Relaxed structures: I4/mcm CoSn2(110) on P42/mnm MgSb2O6(101)

4 cells of CoSn2(110) on 2 of MgSb2O6(101), with [1-10] along [010]; the film is strained by +4.6% and −4.4% in the plane and +0.5% along its normal. The learned potential PET-MAD placed the film on the substrate, for up to three pairs of terminations. DFT then relaxed up to 6 Å on each side of the interface, with the rest of the substrate held and the rest of the film rigid, and the same atoms of each slab alone.

The interface (24 Co, 20 Mg, 120 O, 40 Sb and 48 Sn atoms), relaxed in r2SCAN+rVV10:
252
Lattice="9.3006 0 0 0 10.3565 0 0 0 48" pbc="T T F"
O 4.095 0.192 6.894
O 8.745 0.192 6.894
O 1.18 3.692 7.067
O 5.83 3.692 7.067
Mg 0.129 2.051 7.312
Mg 4.78 2.051 7.312
O 3.796 7.852 8.268
O 8.446 7.852 8.268
O 3.298 2.669 8.478
O 7.949 2.669 8.478
Sb 2.152 4.391 8.522
Sb 6.802 4.391 8.522
O 1.409 6.168 8.546
O 6.059 6.168 8.546
Sb 4.558 9.648 8.47
Sb 9.208 9.648 8.47
O 1.102 0.926 8.639
O 5.753 0.926 8.639
O 3.735 5.082 9.532
O 8.385 5.082 9.532
Sb 0.005 6.855 9.752
Sb 4.656 6.855 9.752
O 3.324 10.294 9.82
O 7.974 10.294 9.82
Sb 2.369 1.656 9.925
Sb 7.019 1.656 9.925
O 0.951 8.641 9.855
O 5.601 8.641 9.855
O 1.41 3.399 10.037
O 6.06 3.399 10.037
O 3.261 7.42 11.104
O 7.911 7.42 11.104
O 3.73 2.294 11.18
O 8.38 2.294 11.18
Mg 4.631 4.126 11.249
Mg 9.282 4.126 11.249
Mg 2.32 9.244 11.247
Mg 6.97 9.244 11.247
O 0.916 5.941 11.303
O 5.566 5.941 11.303
O 1.411 0.73 11.385
O 6.062 0.73 11.385
O 3.204 4.743 12.52
O 7.854 4.743 12.52
O 3.759 9.914 12.539
O 8.409 9.914 12.539
Sb 0 1.343 12.629
Sb 4.65 1.343 12.629
Sb 2.325 6.522 12.629
Sb 6.975 6.522 12.629
O 0.921 3.089 12.782
O 5.571 3.089 12.782
O 1.404 8.267 12.782
O 6.055 8.267 12.782
O 3.246 2.005 13.868
O 7.896 2.005 13.868
O 3.729 7.184 13.868
O 8.38 7.184 13.868
Sb 2.325 3.751 14.021
Sb 6.975 3.751 14.021
Sb 0 8.929 14.021
Sb 4.65 8.929 14.021
O 0.888 0.357 14.119
O 5.539 0.357 14.119
O 1.437 5.535 14.119
O 6.087 5.535 14.119
O 3.729 4.35 15.292
O 8.38 4.35 15.292
O 3.246 9.528 15.292
O 7.896 9.528 15.292
Mg 2.325 1.002 15.402
Mg 6.975 1.002 15.402
Mg 0 6.18 15.402
Mg 4.65 6.18 15.402
O 1.404 2.832 15.513
O 6.055 2.832 15.513
O 0.921 8.011 15.513
O 5.571 8.011 15.513
O 3.762 1.647 16.686
O 8.412 1.647 16.686
O 3.213 6.825 16.686
O 7.864 6.825 16.686
Sb 0 3.431 16.784
Sb 4.65 3.431 16.784
Sb 2.325 8.61 16.784
Sb 6.975 8.61 16.784
O 1.404 -0.001 16.937
O 6.055 -0.001 16.937
O 0.921 5.177 16.937
O 5.571 5.177 16.937
O 3.246 4.093 18.023
O 7.896 4.093 18.023
O 3.729 9.271 18.023
O 8.38 9.271 18.023
Sb 0 0.661 18.176
Sb 4.65 0.661 18.176
Sb 2.325 5.839 18.176
Sb 6.975 5.839 18.176
O 0.888 2.445 18.274
O 5.539 2.445 18.274
O 1.437 7.623 18.274
O 6.087 7.623 18.274
O 3.246 1.26 19.447
O 7.896 1.26 19.447
O 3.729 6.438 19.447
O 8.38 6.438 19.447
Mg 2.325 3.09 19.558
Mg 6.975 3.09 19.558
Mg 0 8.268 19.558
Mg 4.65 8.268 19.558
O 1.404 4.92 19.669
O 6.055 4.92 19.669
O 0.921 10.098 19.669
O 5.571 10.098 19.669
O 3.762 3.735 20.841
O 8.412 3.735 20.841
O 3.213 8.914 20.841
O 7.864 8.914 20.841
Sb 2.325 0.341 20.939
Sb 6.975 0.341 20.939
Sb 0 5.519 20.939
Sb 4.65 5.519 20.939
O 1.404 2.087 21.092
O 6.055 2.087 21.092
O 0.921 7.265 21.092
O 5.571 7.265 21.092
O 3.724 1.023 22.183
O 8.35 1.025 22.188
O 3.276 6.207 22.213
O 7.926 6.178 22.219
Sb 0.002 2.765 22.343
Sb 4.673 2.76 22.342
Sb 2.311 7.936 22.333
Sb 6.973 7.915 22.317
O 0.919 4.536 22.405
O 5.559 4.542 22.406
O 1.407 9.708 22.403
O 6.087 9.696 22.406
O 3.293 3.389 23.639
O 8.345 8.502 23.606
O 3.682 8.556 23.641
Mg 4.697 0.024 23.683
Mg 9.171 0.016 23.711
O 7.938 3.357 23.651
Mg 6.995 5.171 23.745
O 0.937 1.786 23.799
O 5.621 1.835 23.809
Mg 2.386 5.215 23.766
O 1.362 6.966 23.807
O 6.044 6.997 23.808
O 3.315 0.766 24.994
O 0.97 9.335 25.017
Sb 2.274 2.501 25.063
O 1.231 4.171 25.084
O 5.937 4.193 25.125
Sb 9.296 7.583 25.089
Sb 4.711 7.669 25.096
O 7.809 0.703 25.198
Sb 6.937 2.497 25.175
O 3.791 5.923 25.224
O 5.636 9.393 25.18
O 8.226 5.869 25.388
Sb 2.236 10.061 26.222
O 8.086 8.399 26.387
O 3.423 8.498 26.397
O 8.202 3.18 26.483
O 3.356 3.363 26.487
O 1.452 1.467 26.584
O 0.917 6.697 26.589
O 5.917 1.761 26.727
Sb 0.101 4.688 26.675
Sb 4.845 4.893 26.674
O 5.634 6.911 26.683
Sb 6.846 10.043 26.662
Mg 7.472 6.822 27.351
Mg 2.348 7.407 27.702
O 1.427 9.215 27.727
O 3.14 5.692 28.102
Sn 2.294 3.798 28.277
O 8.04 5.273 28.494
Sn 5.796 2.466 28.844
O 8.38 10.26 28.991
Sn 5.413 7.72 29.391
Sn 1.098 10.166 29.485
Co 7.745 3.892 29.918
Co 3.319 6.225 30.019
Co 7.691 6.414 30.039
Co 7.695 1.183 30.178
Co 7.727 8.958 30.171
Co 3.021 1.178 30.306
Co 3.42 3.506 30.337
Co 3.227 8.839 30.309
Sn 0.872 7.343 30.509
Sn 5.337 0.031 30.556
Sn 0.707 2.592 30.578
Sn 5.5 4.952 30.621
Sn 2.402 4.959 32.191
Sn 8.606 5.042 32.177
Sn 7.013 2.476 32.288
Sn 3.954 7.538 32.326
Sn 6.995 7.598 32.314
Sn 8.589 10.206 32.31
Sn 4.007 2.344 32.416
Sn 2.351 10.154 32.373
Sn 0.83 7.565 33.609
Sn 0.819 2.432 33.66
Sn 5.505 5.009 33.668
Sn 5.489 10.171 33.656
Co 3.161 1.113 34.494
Co 7.81 1.113 34.496
Co 3.16 3.702 34.496
Co 7.812 3.703 34.494
Co 3.161 6.292 34.494
Co 7.81 6.291 34.496
Co 3.16 8.881 34.496
Co 7.812 8.881 34.494
Sn 5.486 2.408 35.248
Sn 0.836 4.997 35.248
Sn 5.486 7.587 35.248
Sn 0.836 10.176 35.248
Sn 2.356 2.409 36.716
Sn 8.617 2.408 36.717
Sn 3.967 4.997 36.717
Sn 7.006 4.998 36.716
Sn 2.356 7.587 36.716
Sn 8.617 7.587 36.717
Sn 3.967 10.176 36.717
Sn 7.006 10.176 36.716
Sn 5.484 2.407 38.226
Sn 0.834 4.997 38.226
Sn 5.484 7.586 38.226
Sn 0.834 10.175 38.226
Co 3.16 1.114 38.872
Co 7.812 1.115 38.873
Co 3.162 3.704 38.873
Co 7.81 3.703 38.872
Co 3.16 6.292 38.872
Co 7.812 6.293 38.873
Co 3.162 8.882 38.873
Co 7.81 8.882 38.872
Sn 0.842 2.408 39.814
Sn 5.492 4.997 39.814
Sn 0.842 7.586 39.814
Sn 5.492 10.175 39.814
Sn 3.932 2.406 41.184
Sn 7.051 2.405 41.183
Sn 2.401 4.994 41.183
Sn 8.582 4.995 41.184
Sn 3.932 7.585 41.184
Sn 7.051 7.583 41.183
Sn 2.401 10.172 41.183
Sn 8.582 10.174 41.184

The strained slab of I4/mcm CoSn2(110) alone (24 Co and 48 Sn atoms), relaxed in r2SCAN+rVV10:
72
Lattice="9.3006 0 0 0 10.3565 0 0 0 25.6" pbc="T T F"
Sn 1.85 5.031 6.567
Sn 5.518 2.447 7.106
Sn 5.52 7.612 7.105
Sn 0.821 10.208 7.276
Co 7.824 1.139 8.117
Co 3.117 1.163 8.136
Co 3.266 3.64 8.116
Co 3.267 6.42 8.116
Co 3.116 8.895 8.136
Co 7.825 8.921 8.118
Co 7.65 3.766 8.157
Co 7.65 6.291 8.157
Sn 0.759 2.664 8.279
Sn 0.758 7.394 8.279
Sn 5.461 10.207 8.436
Sn 5.412 5.029 8.533
Sn 2.369 5.03 10.127
Sn 3.947 2.403 10.235
Sn 7 2.422 10.202
Sn 8.612 5.03 10.159
Sn 7.001 7.637 10.202
Sn 3.948 7.658 10.235
Sn 2.314 10.208 10.199
Sn 8.61 10.209 10.2
Sn 0.816 2.453 11.51
Sn 0.816 7.607 11.51
Sn 5.474 10.208 11.532
Sn 5.47 5.03 11.552
Co 3.145 1.147 12.389
Co 7.794 1.146 12.391
Co 3.144 3.735 12.391
Co 7.796 3.736 12.389
Co 3.145 6.325 12.389
Co 7.794 6.324 12.391
Co 3.144 8.914 12.391
Co 7.796 8.914 12.389
Sn 5.471 2.441 13.144
Sn 0.82 5.03 13.144
Sn 5.471 7.62 13.144
Sn 0.82 10.209 13.144
Sn 2.34 2.442 14.611
Sn 8.602 2.441 14.612
Sn 3.951 5.03 14.612
Sn 6.99 5.031 14.611
Sn 2.34 7.62 14.611
Sn 8.602 7.62 14.612
Sn 3.951 10.209 14.612
Sn 6.99 10.209 14.611
Sn 5.469 2.44 16.12
Sn 0.818 5.03 16.12
Sn 5.469 7.619 16.12
Sn 0.818 10.208 16.12
Co 3.144 1.147 16.767
Co 7.796 1.148 16.768
Co 3.146 3.737 16.768
Co 7.794 3.736 16.767
Co 3.144 6.325 16.767
Co 7.796 6.326 16.768
Co 3.146 8.915 16.768
Co 7.794 8.915 16.767
Sn 0.826 2.441 17.709
Sn 5.476 5.03 17.709
Sn 0.826 7.619 17.709
Sn 5.476 10.208 17.709
Sn 3.916 2.439 19.079
Sn 7.035 2.438 19.078
Sn 2.385 5.027 19.078
Sn 8.566 5.029 19.079
Sn 3.916 7.618 19.079
Sn 7.035 7.616 19.078
Sn 2.385 10.206 19.078
Sn 8.566 10.207 19.079

The interface (24 Co, 20 Mg, 120 O, 40 Sb and 48 Sn atoms), relaxed in r2SCAN+rVV10:
252
Lattice="9.3006 0 0 0 10.3565 0 0 0 50.4" pbc="T T F"
O 4.095 0.192 7.623
O 8.745 0.192 7.623
O 1.18 3.692 7.796
O 5.83 3.692 7.796
Mg 0.129 2.051 8.041
Mg 4.78 2.051 8.041
O 3.796 7.852 8.996
O 8.446 7.852 8.996
O 3.298 2.669 9.207
O 7.949 2.669 9.207
Sb 4.558 9.648 9.199
Sb 9.208 9.648 9.199
Sb 2.152 4.391 9.251
Sb 6.802 4.391 9.251
O 1.409 6.168 9.274
O 6.059 6.168 9.274
O 1.102 0.926 9.368
O 5.753 0.926 9.368
O 3.735 5.082 10.261
O 8.385 5.082 10.261
Sb 0.005 6.855 10.48
Sb 4.656 6.855 10.48
O 3.324 10.294 10.549
O 7.974 10.294 10.549
O 0.951 8.641 10.584
O 5.601 8.641 10.584
Sb 2.369 1.656 10.653
Sb 7.019 1.656 10.653
O 1.41 3.399 10.765
O 6.06 3.399 10.765
O 3.261 7.42 11.832
O 7.911 7.42 11.832
O 3.73 2.294 11.908
O 8.38 2.294 11.908
Mg 4.631 4.126 11.978
Mg 9.282 4.126 11.978
O 0.916 5.941 12.032
O 5.566 5.941 12.032
Mg 2.32 9.244 11.975
Mg 6.97 9.244 11.975
O 1.411 0.73 12.113
O 6.062 0.73 12.113
O 3.204 4.743 13.249
O 7.854 4.743 13.249
O 3.759 9.914 13.268
O 8.409 9.914 13.268
Sb 0 1.343 13.357
Sb 4.65 1.343 13.357
Sb 2.325 6.522 13.357
Sb 6.975 6.522 13.357
O 0.921 3.089 13.511
O 5.571 3.089 13.511
O 1.404 8.267 13.511
O 6.055 8.267 13.511
O 3.246 2.005 14.596
O 7.896 2.005 14.596
O 3.729 7.184 14.596
O 8.38 7.184 14.596
Sb 2.325 3.751 14.75
Sb 6.975 3.751 14.75
Sb 0 8.929 14.75
Sb 4.65 8.929 14.75
O 0.888 0.357 14.847
O 5.539 0.357 14.847
O 1.437 5.535 14.847
O 6.087 5.535 14.847
O 3.729 4.35 16.02
O 8.38 4.35 16.02
O 3.246 9.528 16.02
O 7.896 9.528 16.02
Mg 2.325 1.002 16.131
Mg 6.975 1.002 16.131
Mg 0 6.18 16.131
Mg 4.65 6.18 16.131
O 1.404 2.832 16.242
O 6.055 2.832 16.242
O 0.921 8.011 16.242
O 5.571 8.011 16.242
O 3.762 1.647 17.415
O 8.412 1.647 17.415
O 3.213 6.825 17.415
O 7.864 6.825 17.415
Sb 0 3.431 17.513
Sb 4.65 3.431 17.513
Sb 2.325 8.61 17.513
Sb 6.975 8.61 17.513
O 1.404 -0.001 17.666
O 6.055 -0.001 17.666
O 0.921 5.177 17.666
O 5.571 5.177 17.666
O 3.246 4.093 18.752
O 7.896 4.093 18.752
O 3.729 9.271 18.752
O 8.38 9.271 18.752
Sb 0 0.661 18.905
Sb 4.65 0.661 18.905
Sb 2.325 5.839 18.905
Sb 6.975 5.839 18.905
O 0.888 2.445 19.002
O 5.539 2.445 19.002
O 1.437 7.623 19.002
O 6.087 7.623 19.002
O 3.246 1.26 20.175
O 7.896 1.26 20.175
O 3.729 6.438 20.175
O 8.38 6.438 20.175
Mg 2.325 3.09 20.286
Mg 6.975 3.09 20.286
Mg 0 8.268 20.286
Mg 4.65 8.268 20.286
O 1.404 4.92 20.397
O 6.055 4.92 20.397
O 0.921 10.098 20.397
O 5.571 10.098 20.397
O 3.762 3.735 21.57
O 8.412 3.735 21.57
O 3.213 8.914 21.57
O 7.864 8.914 21.57
Sb 2.325 0.341 21.668
Sb 6.975 0.341 21.668
Sb 0 5.519 21.668
Sb 4.65 5.519 21.668
O 1.404 2.087 21.821
O 6.055 2.087 21.821
O 0.921 7.265 21.821
O 5.571 7.265 21.821
O 3.715 1.016 22.913
O 8.37 1.007 22.912
O 3.266 6.182 22.933
O 7.919 6.196 22.927
Sb 2.325 7.921 23.05
Sb 0.006 2.751 23.056
Sb 4.658 2.753 23.069
O 0.894 4.54 23.149
O 5.557 4.531 23.14
Sb 6.966 7.93 23.057
O 1.436 9.699 23.147
O 6.075 9.707 23.15
O 3.716 8.509 24.321
Mg 0.027 0.01 24.431
Mg 4.588 0.007 24.447
O 7.93 3.349 24.356
O 3.276 3.371 24.354
Mg 7.008 5.178 24.446
O 8.345 8.528 24.365
O 0.956 1.836 24.504
O 5.598 1.799 24.541
Mg 2.343 5.183 24.461
O 1.396 6.998 24.545
O 6.024 6.976 24.521
O 3.201 0.682 25.802
O 7.938 0.661 25.775
Sb 6.974 2.426 25.835
Sb 2.305 2.464 25.839
O 5.96 4.132 25.847
Sb 0.029 7.626 25.825
Sb 4.648 7.581 25.805
O 1.314 4.201 25.921
O 8.35 5.874 25.893
O 5.606 9.337 25.887
O 0.949 9.361 25.949
O 3.671 5.823 25.967
O 3.416 8.371 27.078
O 8.01 8.392 27.135
Sb 6.888 10.03 27.113
O 1.262 1.631 27.249
O 3.544 3.176 27.163
O 8.109 3.219 27.183
O 6.077 1.425 27.343
Sb 4.77 4.7 27.269
Sb 0.024 4.754 27.265
O 5.625 6.728 27.264
Sb 2.186 10.167 27.3
O 0.9 6.762 27.352
Mg 2.581 7.071 28.214
Mg 6.954 7.36 28.488
O 6.374 9.298 28.862
O 6.986 5.709 29.547
O 3.338 5.877 29.529
O 2.249 8.359 29.738
Sn 0.373 9.35 29.903
Sn 4.371 9.515 29.89
Sn 5.088 4.974 30.232
Sn 1.038 1.958 30.334
Sn 3.91 2.013 30.284
Sn 8.754 4.918 30.326
Sn 2.616 7.004 31.285
Sn 7.042 9.736 31.636
Co 0.01 0.646 32.211
Co 4.941 0.733 32.247
Co 0.07 3.326 32.171
Co 4.792 3.362 32.18
Co 9.229 8.413 32.247
Co 4.714 8.478 32.191
Co 0.376 6.006 32.27
Sn 7.095 2.305 32.404
Co 4.714 5.955 32.453
Sn 7.085 6.903 32.533
Sn 2.437 4.364 32.686
Sn 2.443 9.931 32.674
Sn 0.894 2 34.255
Sn 3.979 2.024 34.27
Sn 5.618 4.588 34.349
Sn 8.65 4.64 34.29
Sn 0.972 7.245 34.388
Sn 3.94 7.251 34.42
Sn 5.564 9.777 34.378
Sn 8.599 9.764 34.38
Sn 7.1 2.031 35.774
Sn 2.449 4.62 35.774
Sn 7.1 7.21 35.774
Sn 2.449 9.799 35.774
Co 0.125 0.736 36.53
Co 4.774 0.736 36.529
Co 0.124 3.325 36.529
Co 4.776 3.325 36.53
Co 0.125 5.914 36.53
Co 4.774 5.915 36.529
Co 0.124 8.504 36.529
Co 4.776 8.503 36.53
Sn 2.449 2.031 37.283
Sn 7.099 4.62 37.283
Sn 2.449 7.209 37.283
Sn 7.099 9.799 37.283
Sn 5.607 2.03 38.715
Sn 8.585 2.031 38.725
Sn 0.957 4.619 38.715
Sn 3.935 4.62 38.725
Sn 5.607 7.208 38.715
Sn 8.585 7.209 38.725
Sn 0.957 9.797 38.715
Sn 3.935 9.798 38.725
Sn 2.492 2.031 40.581
Sn 7.143 4.62 40.581
Sn 2.492 7.209 40.581
Sn 7.143 9.798 40.581
Co 4.782 0.714 40.754
Co 0.13 0.756 40.753
Co 0.132 3.303 40.754
Co 4.78 3.345 40.753
Co 0.13 5.934 40.753
Co 4.782 5.892 40.754
Co 0.132 8.482 40.754
Co 4.78 8.523 40.753
Sn 6.081 2.031 42.437
Sn 1.43 4.62 42.437
Sn 6.081 7.209 42.437
Sn 1.43 9.798 42.437
Sn 8.976 2.031 42.969
Sn 4.326 4.62 42.969
Sn 8.976 7.209 42.969
Sn 4.326 9.798 42.969

The strained slab of I4/mcm CoSn2(110) alone (24 Co and 48 Sn atoms), relaxed in r2SCAN+rVV10:
72
Lattice="9.3006 0 0 0 10.3565 0 0 0 26.88" pbc="T T F"
Sn 5.087 9.747 6.635
Sn 9.055 4.565 6.977
Sn 0.902 1.894 7.436
Sn 0.957 7.217 7.466
Sn 3.883 7.207 7.537
Sn 3.826 1.903 7.57
Sn 6.298 4.552 7.773
Sn 7.341 9.732 8.297
Co 0.045 0.615 9.343
Co 4.989 0.569 9.335
Co 4.861 3.265 9.342
Co 4.866 5.849 9.341
Co 0.044 8.497 9.345
Co 4.987 8.544 9.337
Co 0.155 3.378 9.36
Co 0.162 5.732 9.361
Sn 2.556 4.56 9.532
Sn 2.494 9.732 9.52
Sn 7.177 2.107 9.682
Sn 7.18 7.002 9.682
Sn 4.006 1.917 11.337
Sn 1.03 1.96 11.322
Sn 1.031 7.153 11.326
Sn 4.006 7.195 11.335
Sn 5.628 4.556 11.432
Sn 8.657 4.556 11.47
Sn 5.702 9.735 11.476
Sn 8.669 9.736 11.488
Sn 7.172 1.968 12.842
Sn 2.521 4.557 12.842
Sn 7.172 7.146 12.842
Sn 2.521 9.735 12.842
Co 0.197 0.672 13.598
Co 4.846 0.673 13.597
Co 0.196 3.262 13.597
Co 4.848 3.262 13.598
Co 0.197 5.851 13.598
Co 4.846 5.851 13.597
Co 0.196 8.44 13.597
Co 4.848 8.44 13.598
Sn 2.521 1.968 14.351
Sn 7.171 4.557 14.351
Sn 2.521 7.146 14.351
Sn 7.171 9.735 14.351
Sn 5.679 1.966 15.783
Sn 8.657 1.967 15.793
Sn 1.029 4.556 15.783
Sn 4.006 4.556 15.793
Sn 5.679 7.145 15.783
Sn 8.657 7.145 15.793
Sn 1.029 9.734 15.783
Sn 4.006 9.735 15.793
Sn 2.564 1.967 17.648
Sn 7.215 4.556 17.648
Sn 2.564 7.146 17.648
Sn 7.215 9.735 17.648
Co 0.202 0.692 17.821
Co 4.854 0.65 17.822
Co 0.203 3.24 17.822
Co 4.852 3.281 17.821
Co 4.854 5.829 17.822
Co 0.202 5.87 17.821
Co 0.203 8.418 17.822
Co 4.852 8.459 17.821
Sn 6.152 1.967 19.505
Sn 1.502 4.556 19.505
Sn 6.152 7.145 19.505
Sn 1.502 9.734 19.505
Sn 9.048 1.967 20.037
Sn 4.398 4.556 20.037
Sn 9.048 7.146 20.037
Sn 4.398 9.735 20.037

The interface (24 Co, 20 Mg, 120 O, 40 Sb and 48 Sn atoms), relaxed in r2SCAN+rVV10:
252
Lattice="9.3006 0 0 0 10.3565 0 0 0 48" pbc="T T F"
O 4.095 0.192 6.524
O 8.745 0.192 6.524
O 1.18 3.692 6.697
O 5.83 3.692 6.697
Mg 0.129 2.051 6.942
Mg 4.78 2.051 6.942
O 3.796 7.852 7.897
O 8.446 7.852 7.897
O 3.298 2.669 8.108
O 7.949 2.669 8.108
Sb 4.558 9.648 8.1
Sb 9.208 9.648 8.1
Sb 2.152 4.391 8.152
Sb 6.802 4.391 8.152
O 1.409 6.168 8.176
O 6.059 6.168 8.176
O 1.102 0.926 8.269
O 5.753 0.926 8.269
O 3.735 5.082 9.162
O 8.385 5.082 9.162
Sb 0.005 6.855 9.381
Sb 4.656 6.855 9.381
O 0.951 8.641 9.485
O 5.601 8.641 9.485
O 3.324 10.294 9.45
O 7.974 10.294 9.45
Sb 2.369 1.656 9.554
Sb 7.019 1.656 9.554
O 1.41 3.399 9.666
O 6.06 3.399 9.666
O 3.261 7.42 10.734
O 7.911 7.42 10.734
O 3.73 2.294 10.81
O 8.38 2.294 10.81
Mg 4.631 4.126 10.879
Mg 9.282 4.126 10.879
O 0.916 5.941 10.933
O 5.566 5.941 10.933
Mg 2.32 9.244 10.876
Mg 6.97 9.244 10.876
O 1.411 0.73 11.014
O 6.062 0.73 11.014
O 3.204 4.743 12.15
O 7.854 4.743 12.15
O 3.759 9.914 12.169
O 8.409 9.914 12.169
Sb 0 1.343 12.259
Sb 4.65 1.343 12.259
Sb 2.325 6.522 12.259
Sb 6.975 6.522 12.259
O 0.921 3.089 12.412
O 5.571 3.089 12.412
O 1.404 8.267 12.412
O 6.055 8.267 12.412
O 3.246 2.005 13.498
O 7.896 2.005 13.498
O 3.729 7.184 13.498
O 8.38 7.184 13.498
O 0.888 0.357 13.748
O 5.539 0.357 13.748
Sb 2.325 3.751 13.651
Sb 6.975 3.751 13.651
O 1.437 5.535 13.748
O 6.087 5.535 13.748
Sb 0 8.929 13.651
Sb 4.65 8.929 13.651
O 3.729 4.35 14.921
O 8.38 4.35 14.921
O 3.246 9.528 14.921
O 7.896 9.528 14.921
Mg 2.325 1.002 15.032
Mg 6.975 1.002 15.032
Mg 0 6.18 15.032
Mg 4.65 6.18 15.032
O 1.404 2.832 15.143
O 6.055 2.832 15.143
O 0.921 8.011 15.143
O 5.571 8.011 15.143
O 3.762 1.647 16.316
O 8.412 1.647 16.316
O 3.213 6.825 16.316
O 7.864 6.825 16.316
Sb 0 3.431 16.414
Sb 4.65 3.431 16.414
Sb 2.325 8.61 16.414
Sb 6.975 8.61 16.414
O 1.404 -0.001 16.567
O 6.055 -0.001 16.567
O 0.921 5.177 16.567
O 5.571 5.177 16.567
O 3.246 4.093 17.653
O 7.896 4.093 17.653
O 3.729 9.271 17.653
O 8.38 9.271 17.653
Sb 0 0.661 17.806
Sb 4.65 0.661 17.806
Sb 2.325 5.839 17.806
Sb 6.975 5.839 17.806
O 0.888 2.445 17.904
O 5.539 2.445 17.904
O 1.437 7.623 17.904
O 6.087 7.623 17.904
O 3.246 1.26 19.076
O 7.896 1.26 19.076
O 3.729 6.438 19.076
O 8.38 6.438 19.076
Mg 2.325 3.09 19.187
Mg 6.975 3.09 19.187
Mg 0 8.268 19.187
Mg 4.65 8.268 19.187
O 1.404 4.92 19.298
O 6.055 4.92 19.298
O 0.921 10.098 19.298
O 5.571 10.098 19.298
O 3.762 3.735 20.471
O 8.412 3.735 20.471
O 3.213 8.914 20.471
O 7.864 8.914 20.471
Sb 2.325 0.341 20.569
Sb 6.975 0.341 20.569
Sb 0 5.519 20.569
Sb 4.65 5.519 20.569
O 1.404 2.087 20.722
O 6.055 2.087 20.722
O 0.921 7.265 20.722
O 5.571 7.265 20.722
O 3.721 1.012 21.801
O 8.378 1.014 21.801
O 3.272 6.191 21.839
O 7.919 6.178 21.831
Sb 6.971 7.907 21.94
Sb 0.012 2.762 21.98
Sb 4.66 2.756 21.974
O 5.552 4.533 22.044
Sb 2.314 7.919 21.959
O 1.428 9.705 22.044
O 6.083 9.689 22.032
O 0.909 4.538 22.05
O 7.916 3.34 23.248
Mg 9.254 0.004 23.294
O 3.268 3.372 23.252
O 3.669 8.508 23.287
O 8.315 8.518 23.255
Mg 4.658 10.337 23.275
O 5.604 1.799 23.421
Mg 2.351 5.202 23.401
Mg 6.976 5.152 23.384
O 1.355 6.986 23.421
O 6.025 6.962 23.394
O 0.959 1.818 23.473
O 3.299 0.72 24.619
O 7.897 0.649 24.67
Sb 4.682 7.522 24.711
Sb 9.26 7.574 24.709
O 0.928 9.331 24.715
Sb 6.948 2.447 24.763
Sb 2.324 2.511 24.762
O 5.954 4.131 24.833
O 1.285 4.182 24.835
O 8.334 5.831 24.796
O 5.584 9.304 24.752
O 3.721 5.816 24.853
Sb 2.305 9.97 25.832
O 8.235 3.101 26.046
O 3.431 8.405 26.013
Sb 6.827 10.035 26.013
O 3.47 3.199 26.127
O 8.037 8.431 26.052
O 6.018 1.436 26.215
Sb 0.014 4.747 26.238
O 5.691 6.731 26.162
O 0.933 6.824 26.184
O 1.444 1.355 26.256
Sb 4.736 4.754 26.36
Mg 6.926 7.43 27.447
Mg 2.267 7.481 27.373
O 1.753 9.453 27.601
O 6.268 9.317 27.703
O 3.429 6.077 27.929
Sn 0.838 0.923 28.405
O 7.282 6.329 29.021
Sn 5.344 3.373 29.63
Sn 3.497 1.152 29.748
Sn 0.093 6.252 29.69
Sn 5.048 9.024 29.703
Sn 8.412 3.308 29.768
Sn 3.475 5.926 29.877
Sn 8.444 9.148 29.88
Sn 6.677 6.245 31.036
Sn 1.96 8.889 31.049
Sn 6.749 0.983 31.118
Sn 1.889 3.555 31.074
Co 4.648 4.856 31.79
Co 4.135 7.462 31.858
Co 4.231 2.321 32.047
Co 8.915 4.924 31.957
Co 8.787 7.522 32.019
Co 8.908 2.279 32.137
Co 4.309 10.14 32.066
Co 8.986 10.131 32.19
Sn 1.934 1.035 32.675
Sn 6.68 3.574 32.651
Sn 1.802 6.27 32.651
Sn 6.565 8.808 32.672
Sn 5.046 6.193 34.124
Sn 5.08 1.038 34.215
Sn 0.428 3.623 34.193
Sn 3.476 3.63 34.152
Sn 8.084 6.192 34.194
Sn 0.428 8.768 34.21
Sn 3.463 8.779 34.159
Sn 8.087 1.02 34.277
Sn 1.942 1.024 35.657
Sn 6.592 3.613 35.657
Sn 1.942 6.202 35.657
Sn 6.592 8.791 35.657
Co 4.266 2.318 36.413
Co 8.917 2.318 36.412
Co 4.267 4.907 36.412
Co 8.916 4.907 36.413
Co 4.266 7.496 36.413
Co 8.917 7.496 36.412
Co 4.267 10.085 36.412
Co 8.916 10.085 36.413
Sn 6.593 1.023 37.236
Sn 1.942 3.612 37.236
Sn 6.593 6.201 37.236
Sn 1.942 8.791 37.236
Sn 0.424 1.024 38.598
Sn 3.463 1.023 38.601
Sn 5.074 3.613 38.598
Sn 8.113 3.612 38.601
Sn 0.424 6.202 38.598
Sn 3.463 6.201 38.601
Sn 5.074 8.791 38.598
Sn 8.113 8.79 38.601
Sn 6.588 1.019 40.31
Sn 1.937 3.608 40.31
Sn 6.588 6.197 40.31
Sn 1.937 8.787 40.31
Co 4.271 2.319 40.66
Co 8.913 2.311 40.661
Co 4.263 4.9 40.661
Co 8.921 4.908 40.66
Co 4.271 7.497 40.66
Co 8.913 7.489 40.661
Co 4.263 10.078 40.661
Co 8.921 10.086 40.66
Sn 1.941 1.018 41.701
Sn 6.591 3.607 41.701
Sn 1.941 6.196 41.701
Sn 6.591 8.785 41.701
